Relaxed surfaces of HgCd6Te7 (R3)

Miller indices refer to the conventional cell with roughly a = 12.2 Å, c = 11.3 Å. A slab's termination, or an adsorbate's site, needn't be the most stable one. Unless it was free, the lattice is the bulk crystal's, which may come from another functional.

A (21-34) slab (30 Cd, 5 Hg and 35 Te atoms), relaxed in r2SCAN+rVV10 with the first 14 atoms held:
70
Lattice="7.9832 0 0 2.6612 26.3434 0 0 0 23.6097" pbc="T T F"
Cd 0.001 -0.002 11.803
Te 7.987 2.82 11.811
Cd 2.663 3.766 11.805
Te 2.661 6.586 11.805
Cd 5.32 7.526 11.806
Te 5.322 10.349 11.804
Cd 7.981 11.29 11.806
Te 7.987 14.11 11.799
Cd 2.663 15.056 11.805
Te 2.662 17.876 11.804
Cd 5.323 18.814 11.803
Te 5.316 21.636 11.805
Hg 7.983 22.58 11.805
Te 7.983 25.41 11.805
Te 7.893 2.891 6.942
Te 2.545 6.666 6.979
Te 5.209 10.416 6.985
Te 7.871 14.198 6.986
Te 2.548 17.953 6.98
Te 5.212 21.726 6.98
Te 7.867 25.484 6.984
Cd 7.605 0.262 7.773
Cd 2.298 4.031 7.778
Cd 4.944 7.78 7.792
Hg 7.588 11.568 7.797
Cd 2.287 15.32 7.788
Cd 4.939 19.093 7.778
Cd 7.605 22.85 7.791
Hg 6.766 3.686 9.367
Cd 1.382 7.48 9.4
Cd 4.048 11.241 9.402
Cd 6.708 15.017 9.406
Cd 9.376 18.771 9.403
Cd 4.057 22.543 9.402
Cd 6.713 26.311 9.404
Te 4.042 2.8 9.537
Te 6.692 6.544 9.54
Te 1.369 10.316 9.54
Te 4.034 14.078 9.535
Te 6.692 17.853 9.528
Te 9.364 21.606 9.527
Te 4.033 25.379 9.531
Te 4.034 2.791 14.075
Te 6.691 6.562 14.076
Te 1.373 10.322 14.079
Te 4.04 14.092 14.075
Te 6.689 17.837 14.073
Te 9.364 21.601 14.08
Te 4.033 25.372 14.076
Cd 6.709 3.73 14.212
Cd 1.389 7.484 14.205
Cd 4.052 11.259 14.199
Hg 6.763 14.979 14.24
Cd 9.365 18.766 14.206
Cd 4.057 22.537 14.211
Cd 6.714 26.298 14.211
Cd 7.603 0.269 15.826
Cd 2.281 4.026 15.823
Hg 4.924 7.81 15.818
Cd 7.609 11.553 15.831
Cd 2.295 15.322 15.831
Cd 4.942 19.081 15.823
Cd 7.606 22.844 15.819
Te 7.87 2.902 16.629
Te 2.544 6.661 16.628
Te 5.205 10.442 16.626
Te 2.544 17.957 16.629
Te 5.215 21.715 16.628
Te 7.873 25.476 16.627
Te 7.889 14.182 16.666

A (14-50) slab (30 Cd, 5 Hg and 35 Te atoms), relaxed in r2SCAN+rVV10 with the first 14 atoms held:
70
Lattice="11.2899 0 0 3.7633 18.6276 0 0 0 23.6101" pbc="T T F"
Cd 0.001 0 11.802
Te 2.821 0.003 11.811
Cd 3.763 2.661 11.802
Te 6.586 2.661 11.805
Cd 7.527 5.319 11.806
Te 10.348 5.326 11.799
Te 2.821 7.976 11.805
Cd 11.291 7.986 11.807
Hg 3.764 10.644 11.805
Te 6.593 10.644 11.805
Cd 7.527 13.308 11.807
Te 10.349 13.305 11.804
Cd 11.29 15.964 11.806
Te 14.112 15.967 11.805
Te 6.66 18.528 6.941
Te 6.67 2.539 6.988
Te 10.436 5.214 6.989
Te 2.9 7.877 6.981
Te 6.664 10.538 6.981
Te 10.429 13.194 6.978
Te 14.196 15.847 6.982
Cd 4.032 2.287 7.778
Hg 7.806 4.928 7.8
Cd 11.559 7.613 7.791
Cd 4.033 10.269 7.789
Cd 7.795 12.932 7.784
Cd 11.56 15.587 7.785
Cd 4.028 18.245 7.77
Cd 7.483 1.377 9.413
Cd 11.251 4.044 9.407
Cd 3.724 6.717 9.396
Cd 7.481 9.373 9.395
Cd 11.245 12.04 9.401
Cd 3.734 14.699 9.407
Hg 7.451 17.406 9.372
Te 10.323 1.366 9.526
Te 2.797 4.032 9.53
Te 6.556 6.694 9.54
Te 10.317 9.36 9.539
Te 2.79 12.025 9.529
Te 6.565 14.686 9.537
Te 10.312 17.331 9.535
Te 10.322 1.386 14.066
Te 2.784 4.03 14.072
Te 6.561 6.69 14.081
Te 10.321 9.348 14.082
Te 2.789 12.024 14.084
Te 6.558 14.678 14.078
Te 10.325 17.337 14.074
Cd 7.49 1.389 14.21
Hg 11.214 4.102 14.242
Cd 3.722 6.702 14.205
Cd 7.483 9.372 14.208
Cd 11.245 12.033 14.2
Cd 3.721 14.702 14.205
Cd 7.493 17.355 14.214
Cd 4.03 2.285 15.822
Cd 7.79 4.942 15.839
Cd 11.564 7.607 15.837
Cd 4.033 10.263 15.818
Cd 7.791 12.924 15.825
Hg 11.572 15.571 15.819
Cd 4.031 18.266 15.815
Te 6.665 2.546 16.63
Te 2.91 7.867 16.625
Te 6.665 10.528 16.628
Te 10.426 13.185 16.627
Te 14.2 15.866 16.626
Te 6.663 18.518 16.627
Te 10.421 5.223 16.671

A (11-23) slab (24 Cd, 4 Hg and 28 Te atoms), relaxed in r2SCAN+rVV10 with the first 20 atoms held:
56
Lattice="7.9832 0 0 1.3306 18.9573 0 0 0 26.8463" pbc="T T F"
Cd 2.663 4.298 11.307
Te 7.987 3.359 11.417
Cd 7.981 0.56 11.766
Te 6.652 18.583 11.879
Cd 6.65 15.782 12.224
Te 3.991 14.849 12.337
Cd 3.993 12.049 12.679
Te 1.334 11.111 12.8
Cd 1.332 8.309 13.136
Te 6.653 7.384 13.251
Hg 6.653 4.576 13.595
Te 3.985 3.639 13.71
Cd 3.993 0.838 14.051
Te 2.662 18.864 14.166
Cd 2.663 16.065 14.51
Te 7.987 15.125 14.619
Cd 7.981 12.327 14.969
Te 5.322 11.392 15.081
Cd 5.32 8.591 15.427
Te 2.661 7.658 15.539
Te 6.432 18.078 7.104
Te 3.766 14.339 7.497
Te 1.21 10.625 7.919
Cd 6.135 15.501 8.234
Hg 8.802 18.254 8.215
Te 6.532 6.962 8.432
Cd 3.608 11.801 8.633
Te 3.832 3.289 8.919
Cd 0.961 8.124 9.096
Cd 4.267 0.624 9.448
Cd 6.245 4.466 9.56
Te 2.939 18.268 9.776
Cd 2.729 15.377 9.894
Te 7.991 14.559 10.048
Hg 8.139 11.647 10.298
Te 5.376 10.858 10.52
Cd 5.399 8.028 10.776
Te 2.706 7.117 10.982
Te 8.03 3.856 15.947
Cd 2.71 4.852 15.988
Te 5.359 0.076 16.377
Cd 8.013 1.056 16.464
Te 4.027 15.236 16.821
Hg 6.683 16.194 16.993
Cd 0.79 9.001 17.143
Te 1.366 11.709 17.349
Cd 6.249 5.327 17.49
Cd 4.159 12.391 17.525
Cd 3.621 1.554 17.95
Te 6.373 8.03 17.996
Cd 2.347 16.752 18.409
Te 3.88 4.259 18.453
Te 1.249 0.514 18.913
Cd 7.459 13.066 19.019
Te 7.942 15.789 19.417
Te 5.292 11.753 19.88

A (10-10) slab (18 Cd, 3 Hg and 21 Te atoms), relaxed in r2SCAN+rVV10 with the first 14 atoms held:
42
Lattice="11.2899 0 0 0 12.1946 0 0 0 24.437" pbc="T T F"
Cd 7.527 3.487 10.71
Te 10.348 3.477 10.71
Cd 3.764 0.869 11.214
Te 6.584 0.874 11.206
Cd 0 10.452 11.712
Te 2.822 10.452 11.716
Cd 7.527 7.839 12.215
Te 10.348 7.844 12.223
Cd 3.763 5.224 12.723
Te 6.586 5.227 12.721
Cd 0 2.616 13.225
Te 2.822 2.613 13.223
Hg 7.527 0 13.727
Te 10.357 0 13.727
Te 2.981 9.751 6.971
Te 10.422 6.666 7.476
Cd 0.51 9.035 7.657
Te 6.696 4.14 8.094
Cd 7.822 6.633 8.382
Te 3.073 1.541 8.54
Cd 4.047 4.099 8.908
Te 10.484 11.239 9.076
Cd 0.472 1.557 9.327
Cd 3.606 8.868 9.444
Te 6.504 8.679 9.71
Cd 7.853 11.074 9.801
Hg 11.274 6.143 10.086
Te 2.828 6.193 10.238
Te 6.541 9.539 14.229
Cd 3.681 9.664 14.273
Te 2.602 7.017 14.578
Cd 10.922 6.748 14.824
Cd 4.089 1.175 15.247
Cd 7.647 4.113 15.152
Te 10.437 4.111 15.43
Cd 0.316 10.744 15.723
Te 6.717 1.566 15.919
Hg 4.588 6.383 16.197
Cd 7.898 8.185 16.227
Te 2.929 11.189 16.497
Te 10.505 8.546 16.969
Te 6.85 5.873 17.408
